Relaxed structures from a DFT study of an O vacancy near the interface of amorphous HfO2 on amorphous Al2O3

They can include metastable forms and reference structures, such as a clean host or a free molecule. Learned potentials proposed many of the starting structures, and made any amorphous part.

A reaction's end (Al52H2Hf40O157, charge +2), relaxed in HSE06:
251
Lattice="11 0 0 0 11 0 0 0 23.3476" pbc="T T T"
Al 3.329 7.17 0.007
O 0.76 4.513 0.14
Hf 0.056 6.544 0.269
Hf 1.215 9.496 0.283
Hf 4.694 2.261 0.42
O 2.445 0.156 0.544
O 9.675 3.073 0.491
O 3.779 5.455 0.516
O 7.101 7.238 0.634
Hf 8.173 1.834 0.779
Hf 8.032 8.934 1.042
Hf 4.49 10.001 1.014
O 1.791 7.632 1.144
O 10.007 8.193 1.143
O 4.408 7.837 1.346
O 8.595 10.978 1.474
O 7.464 4.955 1.558
O 0.977 1.905 1.662
Hf 5.36 5.789 1.823
O 6.309 9.834 1.782
O 5.057 3.721 1.94
O 4.398 1.107 2.011
O 10.166 5.581 1.99
Hf 0.051 3.726 2.111
O 0.847 9.921 2.276
O 7.055 1.757 2.594
Hf 2.322 0.701 2.75
O 3.426 9.894 2.769
O 1.673 4.373 2.921
Hf 2.851 7.951 3.041
Hf 10.594 8.494 3.114
O 8.401 9.04 3.138
Hf 8.452 5.25 3.266
O 3.876 6.254 3.298
Hf 7.407 10.9 3.332
O 9.546 3.466 3.524
O 6.589 6.415 3.492
Hf 5.283 2.56 3.623
O 1.08 7.321 3.558
O 3.449 1.832 4.121
O 9.365 6.981 4.126
O 7.123 3.995 4.365
O 8.953 0.588 4.487
O 1.257 0.826 4.458
Hf 2.648 4.977 4.49
O 4.556 4.162 4.559
Hf 7.411 7.922 4.685
O 6.312 9.748 4.662
O 10.691 9.219 4.965
Hf 8.382 2.533 5.065
O 6.454 1.57 5.158
O 3.1 8.32 5.169
Hf 10.74 0.14 5.498
O 1.831 3.453 5.529
Hf 5.734 5.513 5.585
O 1.222 6.033 5.716
O 7.735 6.118 5.814
O 5.687 7.566 5.777
O 4.172 0.268 6.04
Hf 10.329 7.192 6.035
Hf 4.69 9.328 5.964
Hf 2.613 1.621 6.103
O 10.262 2.111 6.203
O 9.991 5.093 6.153
O 8.528 8.633 6.18
O 3.782 5.773 6.305
O 1.398 0.034 6.861
Hf 0.607 4.164 6.947
Hf 2.521 7.208 6.867
O 4.355 2.815 7.019
O 8.081 3.167 6.951
Hf 5.638 1.259 7.177
O 0.75 8.236 7.197
O 9.872 10.645 7.417
O 6.229 5.016 7.508
Hf 8.37 5.117 7.515
O 7.701 0.81 7.572
Hf 7.923 9.831 7.595
O 5.864 10.052 7.606
O 1.574 2.474 7.822
O 3.64 8.682 7.796
O 9.491 6.948 7.869
Hf 9.409 1.824 8.102
O 1.56 5.6 8.144
O 10.088 3.841 8.427
Hf 0.597 9.93 8.358
O 3.854 0.752 8.608
Hf 4.934 4.025 8.702
O 5.998 2.331 8.952
O 10.987 0.807 9.381
O 8.394 9.24 9.394
Hf 4.266 9.907 9.376
Hf 2.227 1.638 9.56
O 3.169 3.504 9.591
O 8.347 5.476 9.562
O 4.192 5.841 9.587
O 2.105 10.32 9.718
Hf 2.167 5.289 9.933
Hf 9.397 7.343 9.867
O 0.071 8.604 9.913
O 8.906 2.213 10.039
O 5.736 8.398 10.069
O 5.878 10.905 10.333
O 0.809 3.938 10.533
Hf 9.603 4.107 10.531
O 2.304 7.146 10.673
O 5.642 3.907 10.832
Hf 5.654 1.827 10.901
Hf 4.463 7.219 11.012
O 10.437 6.084 11.054
Hf 7.247 9.607 11.083
O 3.75 1.493 11.205
O 3.646 9.115 11.242
Hf 10.203 0.946 11.325
Hf 1.53 8.996 11.39
O 1.324 1.538 11.539
O 8.28 7.82 11.481
O 8.238 0.288 11.776
O 10.258 2.819 12.139
O 8.265 4.439 12.078
Al 6.545 4.684 12.073
O 10.975 10.188 12.09
Al 0.958 3.312 12.19
O 6.024 6.414 12.184
H 3.325 6.044 12.504
Al 2.757 1.26 12.697
O 6.479 2.05 12.744
Al 10.681 6.32 12.786
Al 7.451 7.312 12.998
O 0.938 7.598 12.984
O 6.813 9.079 13.001
O 0.777 4.933 13.114
O 2.128 10.477 13.207
O 2.288 2.971 13.343
Al 8.116 1.304 13.369
O 4.246 0.665 13.634
H 4.917 5.809 13.641
O 9.022 6.343 13.592
O 9.847 0.775 13.654
Al 2.387 6.805 13.678
O 6.59 4.502 13.88
Al 0.337 10.693 13.878
Al 8.389 4.523 13.995
O 3.495 8.183 14.035
Al 5.641 1.503 14.228
O 8.639 2.792 14.311
Al 3.578 10.056 14.265
O 7.027 0.424 14.552
O 4.58 5.799 14.552
Al 1.577 4.123 14.688
Al 6.846 9.655 14.685
O 6.738 7.342 14.766
O 0.897 1.223 14.866
Al 10.25 2.136 14.899
O 2.074 5.855 15.138
Al 4.883 7.599 15.076
O 10.834 9.656 15.22
O 10.856 3.852 15.291
Al 5.546 4.47 15.272
O 5.16 9.486 15.272
O 5.28 2.703 15.497
O 8.248 9.158 15.636
O 8.42 5.187 15.803
O 3.12 10.854 15.788
Al 8.229 7.281 15.892
Al 2.203 1.368 16.041
O 2.423 3.209 15.996
O 10.007 7.063 16.188
O 9.689 1.218 16.314
Al 10.269 5.186 16.438
Al 9.335 10.416 16.367
Al 0.063 8.455 16.509
O 4.299 7.265 16.692
Al 2.32 6.264 16.886
O 5.894 4.868 16.956
Al 4.323 10.307 17.052
O 1.632 7.923 17.167
Al 5.569 2.323 17.281
O 7.29 2.847 17.418
Al 7.691 4.682 17.393
O 0.75 5.497 17.358
O 5.389 0.641 17.503
O 7.379 7.108 17.481
Al 8.58 1.666 17.578
O 10.362 9.685 17.637
O 8.043 10.998 17.601
O 2.526 1.548 17.745
Al 2.559 3.38 17.801
Al 5.633 7.568 17.819
O 9.591 4.391 17.932
O 3.219 5.146 17.947
O 5.509 9.279 17.968
O 2.94 10.074 18.206
O 4.438 3.134 18.445
Al 4.927 4.944 18.512
Al 6.797 10.316 18.623
Al 2.108 8.661 18.71
O 1.169 3.531 18.939
Al 0.181 5.045 19.038
O 7.649 5.132 19.128
O 9.187 2.054 19.156
O 5.336 6.561 19.191
Al 10.697 10.372 19.237
Al 2.684 0.512 19.263
Al 8.023 6.995 19.283
O 7.604 8.888 19.437
O 0.858 0.636 19.537
O 9.739 6.914 19.52
Al 8.838 3.835 19.614
O 0.687 8.997 19.702
O 3.076 7.919 19.943
O 1.133 6.265 19.962
O 6.71 0.436 20.09
Al 0.989 2.303 20.195
O 2.743 1.996 20.292
O 5.358 4.429 20.293
Al 3.971 3.206 20.422
O 9.452 10.767 20.387
Al 8.277 1.265 20.523
O 10.29 4.241 20.545
Al 0.019 7.56 20.477
O 3.787 10.651 20.527
Al 2.706 6.314 20.788
O 7.847 3.024 20.863
Al 5.752 6.105 20.989
O 7.277 7.028 21.001
O 2.988 4.537 21.13
Al 3.998 8.896 21.134
Al 7.256 8.774 21.151
Al 5.293 0.299 21.256
O 5.067 2.24 21.441
O 5.673 9.395 21.515
Al 6.396 3.488 21.641
O 4.34 6.974 21.717
O 0.488 2.419 21.906
Al 9.561 10.628 22.128
O 0.099 8.098 22.189
O 8.493 1.005 22.304
Al 10.397 3.879 22.344
O 6.428 5.104 22.391
O 1.951 6.352 22.434
O 8.388 9.319 22.415
O 9.463 5.556 22.718
O 3.145 8.983 22.769
Al 2.514 4.57 22.902
O 0.109 10.965 22.853
O 5.163 0.372 23.039
O 2.831 2.801 23.232
Al 1.357 1.548 23.271
O 6.62 2.72 23.294
Al 7.794 5.738 23.315

A reaction's end (Al52H2Hf40O157, charge +2), relaxed in HSE06:
251
Lattice="11 0 0 0 11 0 0 0 23.3476" pbc="T T T"
Al 3.315 7.147 0.037
O 0.749 4.489 0.147
Hf 0.052 6.522 0.252
Hf 1.192 9.466 0.314
Hf 4.682 2.233 0.423
O 9.666 3.056 0.504
O 3.767 5.431 0.537
O 2.428 0.128 0.574
O 7.116 7.234 0.623
Hf 8.16 1.82 0.786
Hf 8.055 8.918 1.045
Hf 4.485 9.975 1.039
O 10.04 8.195 1.141
O 1.765 7.599 1.202
O 4.4 7.806 1.378
O 8.583 10.962 1.472
O 7.464 4.958 1.585
O 0.965 1.886 1.68
Hf 5.362 5.756 1.827
O 6.315 9.801 1.784
O 4.402 1.07 2.02
O 5.054 3.692 1.952
O 10.175 5.582 2.012
Hf 0.039 3.711 2.109
O 0.854 9.889 2.319
O 7.065 1.734 2.621
Hf 2.321 0.671 2.757
O 3.434 9.86 2.814
O 1.666 4.339 2.953
Hf 2.878 7.916 3.114
Hf 10.629 8.411 3.119
O 8.438 9.012 3.141
Hf 8.462 5.245 3.31
O 3.895 6.213 3.326
Hf 7.403 10.86 3.33
O 9.542 3.455 3.536
O 6.593 6.41 3.509
Hf 5.293 2.548 3.641
O 1.119 7.251 3.676
O 3.444 1.825 4.118
O 9.427 6.97 4.151
O 7.098 3.945 4.348
O 8.961 0.521 4.483
O 1.271 0.779 4.472
Hf 2.641 4.94 4.491
O 4.558 4.168 4.564
Hf 7.483 7.905 4.708
O 6.322 9.69 4.654
Hf 8.392 2.474 5.046
O 10.748 9.153 4.987
O 6.457 1.531 5.178
O 3.209 8.148 5.251
Hf 10.747 0.09 5.504
Hf 5.832 5.489 5.531
O 1.819 3.445 5.562
O 7.837 6.009 5.7
O 1.425 6.006 5.881
O 5.779 7.51 5.858
Hf 4.717 9.275 5.981
O 4.161 0.205 6.056
Hf 2.611 1.591 6.079
Hf 10.521 7.217 6.058
O 10.266 2.022 6.169
O 10.154 5.14 6.186
O 8.556 8.623 6.204
O 3.949 5.517 6.623
O 1.424 0.011 6.882
O 4.299 2.748 6.868
O 8.176 3.181 6.904
Hf 0.73 4.218 7.073
Hf 2.697 7.05 7.147
Hf 5.639 1.215 7.199
O 0.935 8.2 7.271
O 9.93 10.594 7.433
O 6.38 5.016 7.472
Hf 8.491 5.123 7.488
O 7.73 0.81 7.584
Hf 7.974 9.823 7.622
O 5.906 10.056 7.622
O 3.715 8.699 7.83
O 1.624 2.47 7.857
O 9.591 7.002 7.856
Hf 9.451 1.815 8.069
Hf 4.767 4.162 8.289
O 10.135 3.837 8.417
O 1.584 5.618 8.386
Hf 0.69 9.919 8.384
O 3.92 0.78 8.665
O 5.923 2.511 8.8
O 4.027 6.043 9.295
O 0.006 0.792 9.38
O 8.501 9.269 9.418
Hf 4.307 9.9 9.407
O 8.44 5.528 9.541
Hf 2.196 1.623 9.622
O 3.288 3.524 9.603
O 2.152 10.412 9.774
Hf 9.498 7.333 9.886
O 8.906 2.216 9.987
O 0.273 8.508 9.983
O 5.83 8.497 10.063
Hf 2.28 5.119 10.19
O 5.851 -0.001 10.419
O 0.904 3.714 10.514
Hf 9.604 4.087 10.524
Hf 5.518 2.031 10.747
O 5.628 4.106 10.799
Hf 4.732 7.035 10.88
O 3.451 8.639 10.933
O 10.592 6.004 11
Hf 7.289 9.666 11.088
O 3.661 1.566 11.233
Hf 10.169 0.924 11.299
O 8.463 7.916 11.512
O 1.26 1.429 11.609
Hf 1.472 9.052 11.569
O 8.255 0.323 11.762
O 3.119 6.056 11.849
O 10.194 2.774 12.099
O 8.307 4.446 12.053
Al 6.591 4.725 12.083
O 6.274 6.49 12.055
O 10.905 10.163 12.147
Al 0.893 3.191 12.23
O 6.439 2.109 12.599
Al 2.72 1.221 12.729
Al 10.774 6.262 12.764
O 1.099 7.488 12.835
H 4.583 3.766 12.87
Al 7.576 7.356 12.997
O 6.872 9.111 12.989
O 0.714 4.795 13.085
H 3.919 3.581 13.155
O 2.111 10.445 13.197
Al 8.08 1.38 13.308
O 2.187 2.871 13.405
O 4.216 0.652 13.617
O 9.122 6.332 13.562
Al 2.755 6.618 13.589
O 9.802 0.802 13.661
O 6.623 4.61 13.87
O 3.563 8.226 13.897
Al 0.265 10.729 13.924
Al 8.403 4.571 14.011
Al 5.59 1.601 14.114
O 8.606 2.83 14.286
Al 3.592 10.037 14.279
O 4.387 5.904 14.38
O 6.971 0.514 14.47
Al 1.49 4.111 14.705
O 6.777 7.321 14.727
Al 6.823 9.75 14.653
O 0.829 1.201 14.917
Al 10.182 2.145 14.925
Al 4.909 7.557 14.975
Al 5.375 4.63 15.093
O 1.974 5.857 15.054
O 10.787 9.644 15.214
O 10.791 3.849 15.318
O 5.163 9.508 15.255
O 5.205 2.816 15.362
O 8.196 9.21 15.624
O 8.421 5.219 15.81
O 3.054 10.823 15.773
Al 8.188 7.336 15.916
O 2.367 3.203 15.995
Al 2.168 1.354 16.054
O 9.956 7.104 16.225
O 9.602 1.221 16.315
Al 9.293 10.426 16.38
Al 10.22 5.212 16.455
Al 0.041 8.47 16.515
O 4.305 7.34 16.628
O 5.822 4.903 16.849
Al 2.269 6.272 16.804
Al 4.318 10.33 17.019
Al 5.49 2.409 17.132
O 1.614 7.934 17.153
O 5.292 0.737 17.333
O 7.226 2.868 17.341
Al 7.601 4.675 17.321
O 0.719 5.513 17.341
O 7.333 7.166 17.486
Al 8.475 1.664 17.562
O 10.342 9.715 17.635
O 7.991 10.984 17.615
O 2.483 1.554 17.751
Al 2.534 3.396 17.786
Al 5.587 7.618 17.795
O 3.181 5.184 17.883
O 9.592 4.394 17.951
O 5.503 9.338 18.003
O 2.941 10.075 18.207
O 4.4 3.177 18.399
Al 4.887 4.982 18.438
Al 2.102 8.66 18.7
Al 6.841 10.257 18.692
O 1.171 3.549 18.952
Al 0.152 5.04 19.025
O 9.097 2.061 19.127
O 7.598 5.125 19.06
O 5.295 6.58 19.163
Al 10.69 10.386 19.238
Al 2.675 0.511 19.258
Al 7.993 6.972 19.266
O 9.709 6.884 19.527
O 7.632 8.864 19.486
O 0.851 0.641 19.557
Al 8.806 3.844 19.584
O 0.66 8.988 19.681
O 1.104 6.246 19.979
O 3.038 7.918 19.963
O 6.687 0.428 20.098
Al 1 2.313 20.201
O 2.752 1.996 20.286
O 5.348 4.432 20.273
Al 3.975 3.214 20.393
O 9.441 10.791 20.384
Al 8.249 1.282 20.525
O 10.263 4.21 20.544
Al 10.996 7.552 20.463
O 3.759 10.638 20.551
Al 2.677 6.306 20.798
O 7.836 3.046 20.878
Al 5.712 6.09 20.977
O 7.249 6.983 20.994
O 2.981 4.529 21.139
Al 7.242 8.724 21.188
Al 3.973 8.883 21.151
Al 5.271 0.284 21.26
O 5.052 2.24 21.447
O 5.659 9.37 21.516
Al 6.375 3.488 21.647
O 4.314 6.962 21.727
O 0.485 2.402 21.916
Al 9.55 10.631 22.121
O 0.096 8.074 22.184
O 8.476 1.004 22.307
Al 10.377 3.854 22.337
O 6.386 5.096 22.417
O 8.393 9.305 22.416
O 1.94 6.334 22.459
O 9.448 5.53 22.73
O 3.128 8.957 22.806
Al 2.508 4.545 22.907
O 0.095 10.943 22.873
O 5.142 0.345 23.045
Al 1.341 1.525 23.285
O 6.606 2.706 23.306
O 2.818 2.776 23.251
Al 7.777 5.715 23.322
